Relaxed point defects in TiMoAl2Si2 (F222)

Each is one defect in a periodic cell, named by the atoms that it adds and removes. Nearby atoms may have rearranged, and its site needn't be the most stable one. Unless it was free, the lattice is the bulk crystal's, which may come from another functional.

One Ti vacancy (Al16Mo8Si16Ti7), relaxed in r2SCAN:
47
Lattice="-8.2869 4.8563 0 8.2869 4.8563 0 0 -4.8563 -8.7188" pbc="T T T"
Al 1.382 -2.425 -8.675
Al -1.382 2.425 -8.675
Ti 4.143 2.428 -8.717
Mo -2.056 -1.251 -6.574
Si 4.841 1.201 -6.552
Mo 2.056 1.251 -6.574
Si 3.446 3.655 -6.552
Si 0.669 -1.22 -6.538
Si 3.464 -1.206 -6.544
Si 7.621 1.15 -6.536
Mo -6.207 1.217 -6.494
Si -3.464 1.206 -6.544
Si -0.669 1.22 -6.538
Mo -2.08 3.64 -6.494
Si 0.666 3.706 -6.536
Al -1.372 -0.022 -4.392
Al 1.372 0.022 -4.392
Ti 4.143 0.005 -4.359
Ti -8.25 2.428 -4.359
Al -5.506 2.428 -4.359
Al -2.781 2.428 -4.359
Ti -0.037 2.428 -4.359
Al 2.763 2.428 -4.359
Al 5.524 2.428 -4.359
Ti 4.143 4.851 -4.359
Al 1.372 4.834 -4.327
Al -1.372 4.879 -4.327
Si 0.666 1.15 -2.183
Mo -2.08 1.217 -2.224
Si 3.446 1.201 -2.166
Mo -6.207 3.64 -2.224
Si -0.669 3.636 -2.18
Si -3.464 3.651 -2.175
Si 4.841 3.655 -2.166
Si 7.621 3.706 -2.183
Si 0.669 6.076 -2.18
Si 3.464 6.062 -2.175
Mo 2.056 3.605 -2.145
Mo -2.056 6.108 -2.145
Al -1.382 2.431 -0.043
Ti 4.143 2.428 -0.002
Al -5.634 4.856 0
Al -2.796 4.856 0
Ti 0 4.856 0
Al 2.796 4.856 0
Al 5.634 4.856 0
Al 1.382 7.282 -0.043

One Mo vacancy (Al16Mo7Si16Ti8), relaxed in r2SCAN:
47
Lattice="-8.2869 4.8563 0 8.2869 4.8563 0 0 -4.8563 -8.7188" pbc="T T T"
Ti -4.169 -2.402 -8.709
Al -1.354 -2.42 -8.716
Al -2.789 -0.008 -8.716
Ti 0.025 -0.027 -8.709
Al 1.415 -2.467 -8.575
Al -5.558 0.039 -8.575
Si 3.546 -1.109 -6.598
Si 0.598 3.537 -6.598
Mo -2.072 3.642 -6.557
Mo -2.072 -1.214 -6.521
Si 0.598 -1.109 -6.48
Si -3.396 1.214 -6.539
Si -0.715 1.214 -6.539
Mo 2.072 1.214 -6.539
Si 4.858 1.214 -6.539
Si 7.539 1.214 -6.539
Si 3.546 3.537 -6.48
Al -5.558 2.389 -4.504
Al 1.415 4.895 -4.504
Al -2.789 2.436 -4.362
Ti 0.025 2.455 -4.369
Ti -4.169 4.83 -4.369
Al -1.354 4.849 -4.362
Ti -4.104 -0.004 -4.341
Al -1.361 0.006 -4.344
Al 1.386 0.005 -4.33
Al 2.758 2.423 -4.33
Al 5.505 2.422 -4.344
Ti 8.247 2.432 -4.341
Mo -2.072 1.222 -2.18
Mo -6.182 3.642 -2.18
Si -3.451 3.642 -2.18
Si -0.692 3.642 -2.18
Mo 2.039 3.642 -2.18
Si 4.786 3.642 -2.18
Si 7.645 3.642 -2.18
Si 0.703 6.034 -2.213
Mo -2.072 6.062 -2.18
Si 3.44 6.107 -2.213
Si 3.44 1.178 -2.147
Si 0.703 1.25 -2.147
Al 2.758 4.861 -0.029
Al 5.505 4.862 -0.015
Ti 8.247 4.852 -0.018
Ti -4.104 7.289 -0.018
Al -1.361 7.279 -0.015
Al 1.386 7.28 -0.029

One Al vacancy (Al15Mo8Si16Ti8), relaxed in r2SCAN:
47
Lattice="-8.2869 4.8563 0 8.2869 4.8563 0 0 -4.8563 -8.7188" pbc="T T T"
Al 1.336 -2.421 -8.717
Ti -4.233 2.361 -8.714
Al -1.414 2.439 -8.712
Si 3.464 -1.207 -6.553
Mo -6.172 1.184 -6.578
Si 4.828 1.248 -6.566
Mo -2.08 -1.198 -6.547
Si 0.666 -1.199 -6.536
Si -3.459 1.196 -6.533
Si -0.683 1.23 -6.543
Mo 2.078 1.228 -6.546
Si 7.616 1.21 -6.547
Si 0.702 3.645 -6.536
Mo -2.087 3.656 -6.523
Si 3.428 3.704 -6.491
Al -1.33 -0.007 -4.363
Al 1.413 -0.007 -4.355
Ti 4.192 0 -4.413
Ti -8.265 2.428 -4.359
Al -5.507 2.428 -4.359
Al -2.744 2.428 -4.359
Ti 0.027 2.428 -4.359
Al 2.8 2.428 -4.359
Al 5.539 2.428 -4.359
Al -1.33 4.863 -4.356
Al 1.413 4.864 -4.363
Ti 4.192 4.857 -4.305
Mo -2.087 1.2 -2.196
Si 0.702 1.212 -2.182
Si 3.428 1.152 -2.228
Si -0.683 3.626 -2.176
Mo 2.078 3.629 -2.172
Si 4.828 3.609 -2.152
Si 7.616 3.646 -2.172
Si -3.459 3.66 -2.186
Mo -2.08 6.054 -2.171
Si 0.666 6.055 -2.183
Si 3.464 6.063 -2.166
Mo -6.172 3.672 -2.141
Al -1.414 2.417 -0.007
Ti -4.233 2.496 -0.004
Ti -8.168 4.856 0
Al -2.787 4.856 0
Ti -0.014 4.856 0
Al 2.752 4.856 0
Al 5.532 4.856 0
Al 1.336 7.278 -0.002

One Si vacancy (Al16Mo8Si15Ti8), relaxed in r2SCAN:
47
Lattice="-8.2869 4.8563 0 8.2869 4.8563 0 0 -4.8563 -8.7188" pbc="T T T"
Ti -0.034 -0.01 -8.692
Al 2.761 -0.026 -8.695
Ti -4.118 2.413 -8.717
Al -1.369 2.441 -8.699
Ti 4.136 2.415 -8.717
Ti 0.006 4.851 -8.717
Si 0.729 3.635 -6.553
Si 3.577 3.767 -6.57
Mo -1.988 -1.297 -6.548
Si 3.577 -1.339 -6.509
Si 0.729 -1.207 -6.525
Mo -6.28 1.214 -6.539
Si -0.804 1.214 -6.539
Mo 2.068 1.214 -6.539
Si 4.84 1.214 -6.539
Si 7.61 1.214 -6.539
Mo -1.988 3.725 -6.53
Ti 0.006 -2.423 -4.361
Ti -4.118 0.015 -4.361
Al -1.369 -0.012 -4.379
Al 1.374 0.011 -4.36
Ti 4.136 0.013 -4.361
Al -5.537 2.42 -4.356
Ti -0.034 2.438 -4.386
Al 5.516 2.43 -4.352
Al -2.76 2.51 -4.357
Al 2.761 2.454 -4.383
Al 1.375 4.865 -4.357
Al -1.376 4.897 -4.327
Mo -2.1 1.207 -2.213
Si 0.652 1.226 -2.187
Si 3.439 1.226 -2.184
Mo -6.235 3.642 -2.18
Si -3.499 3.642 -2.18
Si -0.703 3.642 -2.18
Mo 2.059 3.642 -2.18
Si 4.797 3.642 -2.18
Si 7.593 3.642 -2.18
Si 0.652 6.058 -2.172
Si 3.439 6.058 -2.176
Mo -2.1 6.077 -2.146
Al -1.376 2.387 -0.032
Al 1.375 2.42 -0.002
Al -2.76 4.775 -0.002
Al -5.537 4.865 -0.003
Al 5.516 4.855 -0.008
Al 1.374 7.273 0.001
